Relaxed structures: Mg4Ag6InHg

In Mg4Ag6InHg, a fraction x of the Ag atoms was replaced by Au. Every composition used one cell of 12 atoms with 6 of these sites, and the atoms and the lattice relaxed.

Mg4Ag6InHg (P2/m), relaxed in r2SCAN (our DFT code):
{"group": "P2/m", "cell": {"a": 5.786, "b": 4.67, "c": 8.162, "beta": 90.73}, "sites": [["Ag", "1a", 0, 0, 0], ["Ag", "1f", 0, 0.5, 0.5], ["Ag", "2m", 0.3172, 0, 0.6649], ["Ag", "2n", 0.3119, 0.5, 0.1689], ["Hg", "1d", 0.5, 0, 0], ["In", "1h", 0.5, 0.5, 0.5], ["Mg", "2m", 0.1737, 0, 0.3307], ["Mg", "2n", 0.1816, 0.5, 0.8358]]}

Mg4Ag6InHg (P2/m), relaxed in PBEsol (our DFT code):
{"group": "P2/m", "cell": {"a": 5.736, "b": 4.628, "c": 8.119, "beta": 91.08}, "sites": [["Ag", "1a", 0, 0, 0], ["Ag", "1f", 0, 0.5, 0.5], ["Ag", "2m", 0.318, 0, 0.6647], ["Ag", "2n", 0.311, 0.5, 0.169], ["Hg", "1d", 0.5, 0, 0], ["In", "1h", 0.5, 0.5, 0.5], ["Mg", "2m", 0.1737, 0, 0.3306], ["Mg", "2n", 0.1838, 0.5, 0.8362]]}

Mg4Ag6InHg (P2/m), relaxed in GAM (VASP):
{"group": "P2/m", "cell": {"a": 5.955, "b": 4.825, "c": 8.332, "beta": 90.09}, "sites": [["Ag", "1a", 0, 0, 0], ["Ag", "1f", 0, 0.5, 0.5], ["Ag", "2m", 0.3186, 0, 0.335], ["Ag", "2n", 0.3155, 0.5, 0.8316], ["Hg", "1d", 0.5, 0, 0], ["In", "1h", 0.5, 0.5, 0.5], ["Mg", "2m", 0.1753, 0, 0.668], ["Mg", "2n", 0.1792, 0.5, 0.166]]}

Mg4Ag6InHg (P2/m), relaxed in HSE06 (our DFT code):
{"group": "P2/m", "cell": {"a": 5.821, "b": 4.717, "c": 8.174, "beta": 90.14}, "sites": [["Ag", "1a", 0, 0, 0], ["Ag", "1f", 0, 0.5, 0.5], ["Ag", "2m", 0.3152, 0, 0.6648], ["Ag", "2n", 0.3114, 0.5, 0.1685], ["Hg", "1d", 0.5, 0, 0], ["In", "1h", 0.5, 0.5, 0.5], ["Mg", "2m", 0.177, 0, 0.3297], ["Mg", "2n", 0.1842, 0.5, 0.8359]]}

Mg4Ag5AuInHg (P2/m), relaxed in PBEsol (our DFT code):
{"group": "P2/m", "cell": {"a": 5.766, "b": 4.621, "c": 8.091, "beta": 90.92}, "sites": [["Ag", "1f", 0, 0.5, 0.5], ["Ag", "2m", 0.3205, 0, 0.663], ["Ag", "2n", 0.328, 0.5, 0.1702], ["Au", "1a", 0, 0, 0], ["Hg", "1d", 0.5, 0, 0], ["In", "1h", 0.5, 0.5, 0.5], ["Mg", "2m", 0.1701, 0, 0.3269], ["Mg", "2n", 0.1708, 0.5, 0.8393]]}

Mg4Ag5AuInHg (P2/m), relaxed in GAM (VASP):
{"group": "P2/m", "cell": {"a": 5.966, "b": 4.802, "c": 8.328, "beta": 90.18}, "sites": [["Ag", "1f", 0, 0.5, 0.5], ["Ag", "2m", 0.3194, 0, 0.6642], ["Ag", "2n", 0.3232, 0.5, 0.1691], ["Au", "1a", 0, 0, 0], ["Hg", "1d", 0.5, 0, 0], ["In", "1h", 0.5, 0.5, 0.5], ["Mg", "2m", 0.1729, 0, 0.3292], ["Mg", "2n", 0.1719, 0.5, 0.8367]]}

Mg4Ag2Au4InHg (P2/m), relaxed in PBEsol (our DFT code):
{"group": "P2/m", "cell": {"a": 5.734, "b": 4.654, "c": 8.062, "beta": 90.46}, "sites": [["Ag", "1a", 0, 0, 0], ["Ag", "1f", 0, 0.5, 0.5], ["Au", "2m", 0.2887, 0, 0.6613], ["Au", "2n", 0.2747, 0.5, 0.1707], ["Hg", "1d", 0.5, 0, 0], ["In", "1h", 0.5, 0.5, 0.5], ["Mg", "2m", 0.1923, 0, 0.3293], ["Mg", "2n", 0.2099, 0.5, 0.8362]]}

Mg4Ag2Au4InHg (P2/m), relaxed in GAM (VASP):
{"group": "P2/m", "cell": {"a": 5.906, "b": 4.817, "c": 8.305, "beta": 90.06}, "sites": [["Ag", "1a", 0, 0, 0], ["Ag", "1f", 0, 0.5, 0.5], ["Au", "2m", 0.2946, 0, 0.6622], ["Au", "2n", 0.2857, 0.5, 0.1703], ["Hg", "1d", 0.5, 0, 0], ["In", "1h", 0.5, 0.5, 0.5], ["Mg", "2m", 0.192, 0, 0.3307], ["Mg", "2n", 0.2025, 0.5, 0.8348]]}

Mg4Ag2Au4InHg (P2/m), relaxed in HSE06 (our DFT code):
{"group": "P2/m", "cell": {"a": 5.804, "b": 4.696, "c": 8.133, "beta": 90.45}, "sites": [["Ag", "1a", 0, 0, 0], ["Ag", "1f", 0, 0.5, 0.5], ["Au", "2m", 0.2884, 0, 0.661], ["Au", "2n", 0.2761, 0.5, 0.1706], ["Hg", "1d", 0.5, 0, 0], ["In", "1h", 0.5, 0.5, 0.5], ["Mg", "2m", 0.1928, 0, 0.329], ["Mg", "2n", 0.2088, 0.5, 0.8361]]}

Mg4AgAu5InHg (P2/m), relaxed in PBEsol (our DFT code):
{"group": "P2/m", "cell": {"a": 5.73, "b": 4.675, "c": 8.022, "beta": 90.5}, "sites": [["Ag", "1f", 0, 0.5, 0.5], ["Au", "1a", 0, 0, 0], ["Au", "2m", 0.2893, 0, 0.3426], ["Au", "2n", 0.2931, 0.5, 0.8275], ["Hg", "1d", 0.5, 0, 0], ["In", "1h", 0.5, 0.5, 0.5], ["Mg", "2m", 0.1897, 0, 0.675], ["Mg", "2n", 0.1943, 0.5, 0.1614]]}

Mg4AgAu5InHg (P2/m), relaxed in GAM (VASP):
{"group": "P2/m", "cell": {"a": 5.91, "b": 4.817, "c": 8.274, "beta": 90.21}, "sites": [["Ag", "1f", 0, 0.5, 0.5], ["Au", "1a", 0, 0, 0], ["Au", "2m", 0.2974, 0, 0.3402], ["Au", "2n", 0.3, 0.5, 0.8287], ["Hg", "1d", 0.5, 0, 0], ["In", "1h", 0.5, 0.5, 0.5], ["Mg", "2m", 0.188, 0, 0.6729], ["Mg", "2n", 0.1894, 0.5, 0.1632]]}

Mg4Au6InHg (P2/m), relaxed in PBEsol (our DFT code):
{"group": "P2/m", "cell": {"a": 5.723, "b": 4.673, "c": 8.017, "beta": 90.44}, "sites": [["Au", "1a", 0, 0, 0], ["Au", "1f", 0, 0.5, 0.5], ["Au", "2m", 0.3086, 0, 0.3395], ["Au", "2n", 0.294, 0.5, 0.8281], ["Hg", "1d", 0.5, 0, 0], ["In", "1h", 0.5, 0.5, 0.5], ["Mg", "2m", 0.1751, 0, 0.6705], ["Mg", "2n", 0.1917, 0.5, 0.1637]]}

Mg4Au6InHg (P2/m), relaxed in GAM (VASP):
{"group": "P2/m", "cell": {"a": 5.914, "b": 4.796, "c": 8.275, "beta": 90.03}, "sites": [["Au", "1a", 0, 0, 0], ["Au", "1f", 0, 0.5, 0.5], ["Au", "2m", 0.3137, 0, 0.6624], ["Au", "2n", 0.3042, 0.5, 0.1708], ["Hg", "1d", 0.5, 0, 0], ["In", "1h", 0.5, 0.5, 0.5], ["Mg", "2m", 0.1748, 0, 0.3316], ["Mg", "2n", 0.1848, 0.5, 0.8343]]}

Mg4Au6InHg (P2/m), relaxed in HSE06 (our DFT code):
{"group": "P2/m", "cell": {"a": 5.775, "b": 4.712, "c": 8.072, "beta": 90.53}, "sites": [["Au", "1a", 0, 0, 0], ["Au", "1f", 0, 0.5, 0.5], ["Au", "2m", 0.3074, 0, 0.3399], ["Au", "2n", 0.2925, 0.5, 0.8281], ["Hg", "1d", 0.5, 0, 0], ["In", "1h", 0.5, 0.5, 0.5], ["Mg", "2m", 0.1758, 0, 0.671], ["Mg", "2n", 0.192, 0.5, 0.1637]]}
